Relaxed structures from a DFT study of OH adsorbed on TiN(111), with a full layer of O in the places of the next N

They can include metastable forms and reference structures, such as a clean host or a free molecule. Learned potentials proposed many of the starting structures, and made any amorphous part.

A slab (HN36O25Ti48), relaxed in r2SCAN+rVV10 with the first 48 atoms held:
110
Lattice="10.3475 0 0 -5.1737 8.9612 0 0 0 26" pbc="T T F"
O 1.725 0 5
O 6.898 0 5
O -0.862 1.494 5
O 4.311 1.494 5
O 1.725 2.987 5
O 6.898 2.987 5
O -0.862 4.481 5
O 4.311 4.481 5
O -3.449 5.974 5
O 1.725 5.974 5
O -0.862 7.468 5
O 4.311 7.468 5
Ti 3.449 0 5.95
Ti 8.623 0 5.95
Ti 0.862 1.494 5.95
Ti 6.036 1.494 5.95
Ti -1.725 2.987 5.95
Ti 3.449 2.987 5.95
Ti 0.862 4.481 5.95
Ti 6.036 4.481 5.95
Ti -1.725 5.974 5.95
Ti 3.449 5.974 5.95
Ti -4.311 7.468 5.95
Ti 0.862 7.468 5.95
N 0 0 7.17
N 5.174 0 7.17
N 2.587 1.494 7.17
N 7.761 1.494 7.17
N 0 2.987 7.17
N 5.174 2.987 7.17
N -2.587 4.481 7.17
N 2.587 4.481 7.17
N 0 5.974 7.17
N 5.174 5.974 7.17
N -2.587 7.468 7.17
N 2.587 7.468 7.17
Ti 1.725 0 8.389
Ti 6.898 0 8.389
Ti -0.862 1.494 8.389
Ti 4.311 1.494 8.389
Ti 1.725 2.987 8.389
Ti 6.898 2.987 8.389
Ti -0.862 4.481 8.389
Ti 4.311 4.481 8.389
Ti -3.449 5.974 8.389
Ti 1.725 5.974 8.389
Ti -0.862 7.468 8.389
Ti 4.311 7.468 8.389
N 3.435 0.002 9.597
N 8.624 0.002 9.603
N 0.857 1.489 9.614
N 6.043 1.495 9.612
N 3.451 2.99 9.617
N 8.622 2.981 9.614
N 0.871 4.496 9.597
N 6.044 4.469 9.598
N -1.723 5.977 9.617
N 3.449 5.982 9.613
N -4.314 7.475 9.613
N 0.87 7.471 9.613
Ti 5.134 0.004 10.771
Ti 2.572 1.48 10.824
Ti 0.023 3.027 10.771
Ti 5.198 2.986 10.831
Ti 2.581 4.509 10.826
Ti 7.756 4.461 10.824
Ti 5.196 5.942 10.773
Ti 0.027 5.983 10.826
Ti -2.599 7.488 10.832
Ti 10.299 0.005 10.873
Ti 7.789 1.454 10.872
Ti 2.614 7.516 10.877
N 6.84 0.004 12.008
N -0.832 1.546 12.011
N 4.343 7.422 12.011
N 1.727 0.003 12.059
N 4.305 1.491 12.059
N 1.724 2.999 12.055
N 6.899 2.991 12.058
N -0.852 4.485 12.055
N 4.32 4.48 12.059
N 1.726 5.977 12.058
N 6.899 5.967 12.06
N -0.868 7.475 12.058
Ti 0.815 1.486 13.22
Ti 6.083 1.463 13.222
Ti 8.639 2.939 13.22
Ti 3.467 6.033 13.217
Ti 0.9 7.512 13.215
Ti 5.987 7.494 13.224
Ti 3.473 0.018 13.356
Ti 3.463 2.999 13.359
Ti 0.858 4.474 13.362
Ti 6.038 4.512 13.357
Ti -1.724 5.99 13.358
O 5.178 0.001 14.236
O 2.599 1.504 14.214
O 0.001 2.991 14.232
O 5.167 2.996 14.215
O -2.584 4.494 14.214
O 2.583 4.469 14.217
O -0.009 5.966 14.217
O 5.172 5.978 14.235
O -2.574 7.466 14.215
O 7.755 1.502 14.347
O 0.021 0.005 14.357
O 2.582 7.47 14.351
Ti 8.63 0 14.983
O 8.64 0.005 16.766
H 2.821 8.756 17.445

A slab (HN36O25Ti48), relaxed in r2SCAN+rVV10 with the first 48 atoms held:
110
Lattice="10.3475 0 0 -5.1737 8.9612 0 0 0 26" pbc="T T F"
O 1.725 0 5
O 6.898 0 5
O -0.862 1.494 5
O 4.311 1.494 5
O 1.725 2.987 5
O 6.898 2.987 5
O -0.862 4.481 5
O 4.311 4.481 5
O -3.449 5.974 5
O 1.725 5.974 5
O -0.862 7.468 5
O 4.311 7.468 5
Ti 3.449 0 5.95
Ti 8.623 0 5.95
Ti 0.862 1.494 5.95
Ti 6.036 1.494 5.95
Ti -1.725 2.987 5.95
Ti 3.449 2.987 5.95
Ti 0.862 4.481 5.95
Ti 6.036 4.481 5.95
Ti -1.725 5.974 5.95
Ti 3.449 5.974 5.95
Ti -4.311 7.468 5.95
Ti 0.862 7.468 5.95
N 0 0 7.17
N 5.174 0 7.17
N 2.587 1.494 7.17
N 7.761 1.494 7.17
N 0 2.987 7.17
N 5.174 2.987 7.17
N -2.587 4.481 7.17
N 2.587 4.481 7.17
N 0 5.974 7.17
N 5.174 5.974 7.17
N -2.587 7.468 7.17
N 2.587 7.468 7.17
Ti 1.725 0 8.389
Ti 6.898 0 8.389
Ti -0.862 1.494 8.389
Ti 4.311 1.494 8.389
Ti 1.725 2.987 8.389
Ti 6.898 2.987 8.389
Ti -0.862 4.481 8.389
Ti 4.311 4.481 8.389
Ti -3.449 5.974 8.389
Ti 1.725 5.974 8.389
Ti -0.862 7.468 8.389
Ti 4.311 7.468 8.389
N 8.63 0.001 9.613
N 0.861 1.488 9.614
N 6.038 1.496 9.617
N -1.717 2.976 9.597
N 3.458 3.003 9.597
N 0.864 4.484 9.617
N 6.035 4.488 9.613
N -1.728 5.981 9.612
N 3.456 5.978 9.613
N -4.311 7.469 9.603
N 0.849 7.469 9.597
N -1.73 8.957 9.614
Ti 2.609 1.533 10.771
Ti 7.785 1.492 10.831
Ti -0.006 2.969 10.825
Ti 5.168 3.013 10.827
Ti -2.564 4.448 10.773
Ti 2.613 4.49 10.826
Ti -0.014 5.996 10.83
Ti 2.548 7.471 10.773
Ti -0.015 8.946 10.823
Ti 5.202 6.022 10.877
Ti -2.636 7.473 10.873
Ti -5.145 8.922 10.873
N 1.754 0.052 12.011
N -3.418 5.927 12.01
N 4.254 7.472 12.01
N -0.861 1.497 12.059
N 4.311 1.505 12.054
N 1.735 2.992 12.055
N 6.908 2.986 12.059
N -0.861 4.474 12.059
N 4.313 4.484 12.06
N 1.719 5.982 12.059
N -0.859 7.471 12.057
N 1.719 8.959 12.06
Ti 0.879 1.447 13.22
Ti 6.052 4.542 13.221
Ti -1.771 5.995 13.215
Ti 3.495 6.019 13.222
Ti 3.5 8.931 13.225
Ti -1.77 8.959 13.212
Ti 6.05 1.503 13.358
Ti -1.724 3.017 13.357
Ti 3.444 2.982 13.364
Ti 0.863 4.498 13.358
Ti 0.889 7.485 13.356
O 5.184 0.008 14.215
O 2.59 1.497 14.233
O 7.753 1.502 14.215
O 0.002 3.002 14.214
O 5.17 2.973 14.216
O -2.587 4.485 14.236
O 2.577 4.472 14.216
O 0.011 5.974 14.216
O 2.591 7.469 14.235
O 5.17 5.967 14.349
O -0.004 0.016 14.351
O -2.578 7.472 14.356
Ti -4.298 7.472 14.982
O -4.299 7.471 16.766
H -3.608 7.464 17.432

A slab (HN36O25Ti48), relaxed in rev-vdW-DF2 with the first 48 atoms held:
110
Lattice="10.362 0 0 -5.181 8.9737 0 0 0 26.0364" pbc="T T F"
O 1.727 0 5.007
O 6.908 0 5.007
O -0.863 1.496 5.007
O 4.317 1.496 5.007
O 1.727 2.991 5.007
O 6.908 2.991 5.007
O -0.863 4.487 5.007
O 4.317 4.487 5.007
O -3.454 5.982 5.007
O 1.727 5.982 5.007
O -0.863 7.479 5.007
O 4.317 7.479 5.007
Ti 3.454 0 5.958
Ti 8.635 0 5.958
Ti 0.863 1.496 5.958
Ti 6.045 1.496 5.958
Ti -1.727 2.991 5.958
Ti 3.454 2.991 5.958
Ti 0.863 4.487 5.958
Ti 6.045 4.487 5.958
Ti -1.727 5.982 5.958
Ti 3.454 5.982 5.958
Ti -4.317 7.479 5.958
Ti 0.863 7.479 5.958
N 0 0 7.18
N 5.181 0 7.18
N 2.591 1.496 7.18
N 7.772 1.496 7.18
N 0 2.991 7.18
N 5.181 2.991 7.18
N -2.591 4.487 7.18
N 2.591 4.487 7.18
N 0 5.982 7.18
N 5.181 5.982 7.18
N -2.591 7.479 7.18
N 2.591 7.479 7.18
Ti 1.727 0 8.401
Ti 6.908 0 8.401
Ti -0.863 1.496 8.401
Ti 4.317 1.496 8.401
Ti 1.727 2.991 8.401
Ti 6.908 2.991 8.401
Ti -0.863 4.487 8.401
Ti 4.317 4.487 8.401
Ti -3.454 5.982 8.401
Ti 1.727 5.982 8.401
Ti -0.863 7.479 8.401
Ti 4.317 7.479 8.401
N 8.637 0.003 9.629
N 0.872 1.484 9.61
N 6.053 1.511 9.61
N -1.728 2.999 9.626
N 3.455 2.994 9.63
N 0.86 4.494 9.625
N 6.051 4.49 9.626
N -1.726 5.984 9.617
N 3.44 5.984 9.61
N -4.31 7.479 9.625
N 0.859 7.474 9.626
N -1.728 8.967 9.626
Ti 0.023 -0.001 10.844
Ti 5.203 0.038 10.788
Ti 2.586 1.478 10.838
Ti 7.767 1.521 10.841
Ti 0.022 2.961 10.79
Ti 5.204 2.999 10.842
Ti 2.578 4.505 10.845
Ti 5.143 5.986 10.79
Ti 2.579 7.466 10.84
Ti -2.566 4.531 10.887
Ti -0.045 5.988 10.883
Ti -2.564 7.442 10.883
N -0.834 4.444 12.027
N 6.857 5.986 12.027
N -0.836 7.525 12.028
N 1.728 0.004 12.071
N 6.907 0.01 12.07
N -0.856 1.495 12.074
N 4.326 1.501 12.07
N 1.728 2.986 12.074
N 6.91 2.994 12.074
N 4.313 4.494 12.074
N 1.729 5.985 12.073
N 4.312 7.477 12.074
Ti -1.71 3.051 13.241
Ti 0.813 4.513 13.243
Ti 6.087 4.531 13.24
Ti -4.28 7.447 13.233
Ti 0.815 7.47 13.239
Ti -1.705 8.935 13.23
Ti 8.648 0.009 13.375
Ti 0.865 1.524 13.368
Ti 6.044 1.491 13.375
Ti 3.455 3.007 13.375
Ti 3.476 5.996 13.369
O -0.004 0.008 14.243
O 2.592 1.506 14.242
O 7.77 1.484 14.243
O 5.172 2.982 14.243
O 2.6 4.485 14.242
O 2.601 7.487 14.241
O 5.182 0.002 14.258
O -0.002 2.997 14.259
O 5.186 5.984 14.26
O 7.766 4.479 14.373
O 0.016 5.987 14.374
O -2.591 7.487 14.381
Ti -1.73 5.995 15.02
O -1.724 5.981 16.813
H -2.071 6.568 17.502

A slab (HN36O25Ti48), relaxed in vdW-DF2 with the first 48 atoms held:
110
Lattice="10.6041 0 0 -5.3021 9.1834 0 0 0 26.6448" pbc="T T F"
O 1.768 0 5.124
O 7.069 0 5.124
O -0.883 1.531 5.124
O 4.418 1.531 5.124
O 1.768 3.061 5.124
O 7.069 3.061 5.124
O -0.883 4.592 5.124
O 4.418 4.592 5.124
O -3.535 6.122 5.124
O 1.768 6.122 5.124
O -0.883 7.653 5.124
O 4.418 7.653 5.124
Ti 3.534 0 6.098
Ti 8.837 0 6.098
Ti 0.883 1.531 6.098
Ti 6.186 1.531 6.098
Ti -1.768 3.061 6.098
Ti 3.534 3.061 6.098
Ti 0.883 4.592 6.098
Ti 6.186 4.592 6.098
Ti -1.768 6.122 6.098
Ti 3.534 6.122 6.098
Ti -4.418 7.653 6.098
Ti 0.883 7.653 6.098
N 0 0 7.348
N 5.302 0 7.348
N 2.651 1.531 7.348
N 7.953 1.531 7.348
N 0 3.061 7.348
N 5.302 3.061 7.348
N -2.651 4.592 7.348
N 2.651 4.592 7.348
N 0 6.122 7.348
N 5.302 6.122 7.348
N -2.651 7.653 7.348
N 2.651 7.653 7.348
Ti 1.768 0 8.597
Ti 7.069 0 8.597
Ti -0.883 1.531 8.597
Ti 4.418 1.531 8.597
Ti 1.768 3.061 8.597
Ti 7.069 3.061 8.597
Ti -0.883 4.592 8.597
Ti 4.418 4.592 8.597
Ti -3.535 6.122 8.597
Ti 1.768 6.122 8.597
Ti -0.883 7.653 8.597
Ti 4.418 7.653 8.597
N 0.892 1.519 9.829
N 6.195 1.546 9.829
N 0.881 4.596 9.85
N -1.767 6.123 9.833
N 3.52 6.123 9.829
N -4.414 7.652 9.849
N 8.838 0.002 9.858
N -1.766 3.067 9.85
N 3.535 3.063 9.858
N 6.189 4.595 9.85
N 0.881 7.65 9.851
N -1.767 9.178 9.851
Ti 5.334 0.055 11.047
Ti 0.029 3.012 11.048
Ti 5.245 6.122 11.048
Ti 0.035 0.004 11.098
Ti 2.635 1.501 11.091
Ti 7.936 1.562 11.094
Ti 5.336 3.061 11.095
Ti 2.636 4.623 11.099
Ti -0.068 6.127 11.147
Ti -2.613 7.595 11.147
Ti 2.636 7.627 11.093
Ti -2.614 4.656 11.15
N 1.77 0 12.349
N 7.064 0.016 12.348
N 4.433 1.534 12.348
N -0.848 4.537 12.293
N 7.004 6.125 12.293
N -0.849 7.713 12.293
N -0.869 1.531 12.352
N 1.763 3.049 12.354
N 7.073 3.067 12.353
N 4.411 4.604 12.352
N 1.765 6.125 12.352
N 4.411 7.644 12.354
Ti -1.76 3.138 13.537
Ti 0.823 4.636 13.54
Ti 6.247 4.636 13.537
Ti -4.362 7.622 13.529
Ti 0.827 7.63 13.534
Ti -1.754 9.13 13.525
Ti 8.854 0.012 13.635
Ti 3.536 3.08 13.635
Ti 6.18 1.516 13.787
Ti 0.883 1.57 13.78
Ti 3.566 6.139 13.78
O 0.003 0.02 14.55
O 2.667 4.602 14.548
O 2.667 7.653 14.55
O 5.306 0.008 14.579
O 2.642 1.541 14.551
O 7.941 1.52 14.552
O 5.298 3.043 14.551
O 0.001 3.063 14.582
O 5.301 6.124 14.582
O -2.644 4.608 14.689
O -0.01 6.128 14.691
O -2.638 7.638 14.698
Ti -1.77 6.136 15.379
O -1.758 6.118 17.201
H -2.113 6.676 17.906

A slab (HN36O25Ti48), relaxed in RPBE with the first 48 atoms held:
110
Lattice="10.4686 0 0 -5.2343 9.066 0 0 0 26.3042" pbc="T T F"
O 1.745 0 5.058
O 6.979 0 5.058
O -0.872 1.512 5.058
O 4.361 1.512 5.058
O 1.745 3.022 5.058
O 6.979 3.022 5.058
O -0.872 4.533 5.058
O 4.361 4.533 5.058
O -3.489 6.044 5.058
O 1.745 6.044 5.058
O -0.872 7.555 5.058
O 4.361 7.555 5.058
Ti 3.489 0 6.02
Ti 8.724 0 6.02
Ti 0.872 1.512 6.02
Ti 6.107 1.512 6.02
Ti -1.745 3.022 6.02
Ti 3.489 3.022 6.02
Ti 0.872 4.533 6.02
Ti 6.107 4.533 6.02
Ti -1.745 6.044 6.02
Ti 3.489 6.044 6.02
Ti -4.361 7.555 6.02
Ti 0.872 7.555 6.02
N 0 0 7.254
N 5.234 0 7.254
N 2.617 1.512 7.254
N 7.852 1.512 7.254
N 0 3.022 7.254
N 5.234 3.022 7.254
N -2.617 4.533 7.254
N 2.617 4.533 7.254
N 0 6.044 7.254
N 5.234 6.044 7.254
N -2.617 7.555 7.254
N 2.617 7.555 7.254
Ti 1.745 0 8.487
Ti 6.979 0 8.487
Ti -0.872 1.512 8.487
Ti 4.361 1.512 8.487
Ti 1.745 3.022 8.487
Ti 6.979 3.022 8.487
Ti -0.872 4.533 8.487
Ti 4.361 4.533 8.487
Ti -3.489 6.044 8.487
Ti 1.745 6.044 8.487
Ti -0.872 7.555 8.487
Ti 4.361 7.555 8.487
N 8.726 0.003 9.731
N 0.88 1.5 9.709
N 6.116 1.526 9.708
N -1.745 3.029 9.725
N 3.49 3.025 9.731
N 0.87 4.539 9.724
N 6.112 4.535 9.725
N -1.744 6.046 9.714
N 3.475 6.045 9.709
N -4.356 7.556 9.724
N 0.87 7.551 9.726
N -1.746 9.061 9.725
Ti 5.258 0.041 10.897
Ti 0.022 2.988 10.899
Ti 5.194 6.046 10.899
Ti 0.027 0.002 10.958
Ti 2.609 1.49 10.951
Ti 7.843 1.538 10.955
Ti 5.261 3.026 10.955
Ti -2.59 4.582 11.002
Ti 2.605 4.556 10.959
Ti -0.049 6.051 10.999
Ti -2.587 7.514 10.999
Ti 2.605 7.539 10.953
N -0.841 4.489 12.148
N 6.926 6.048 12.148
N -0.843 7.605 12.149
N 1.747 0.004 12.197
N 6.976 0.011 12.195
N -0.864 1.512 12.199
N 4.371 1.514 12.194
N 1.745 3.018 12.201
N 6.982 3.026 12.201
N 4.358 4.541 12.199
N 1.746 6.047 12.2
N 4.359 7.553 12.2
Ti -1.726 3.091 13.365
Ti 0.815 4.566 13.37
Ti 6.155 4.583 13.364
Ti -4.318 7.522 13.358
Ti 0.819 7.547 13.362
Ti -1.72 9.025 13.353
Ti 8.743 0.012 13.517
Ti 6.104 1.502 13.538
Ti 0.875 1.55 13.527
Ti 3.491 3.043 13.517
Ti 3.519 6.064 13.53
O -0.007 0.019 14.389
O 5.238 0.007 14.403
O 2.613 1.531 14.387
O 7.843 1.491 14.39
O 0 3.026 14.405
O 5.221 3.003 14.389
O 2.638 4.534 14.388
O 5.236 6.046 14.406
O 2.639 7.563 14.387
O -2.618 4.534 14.525
O 0.009 6.049 14.527
O -2.613 7.556 14.537
Ti -1.747 6.059 15.183
O -1.738 6.04 16.996
H -2.116 6.656 17.64
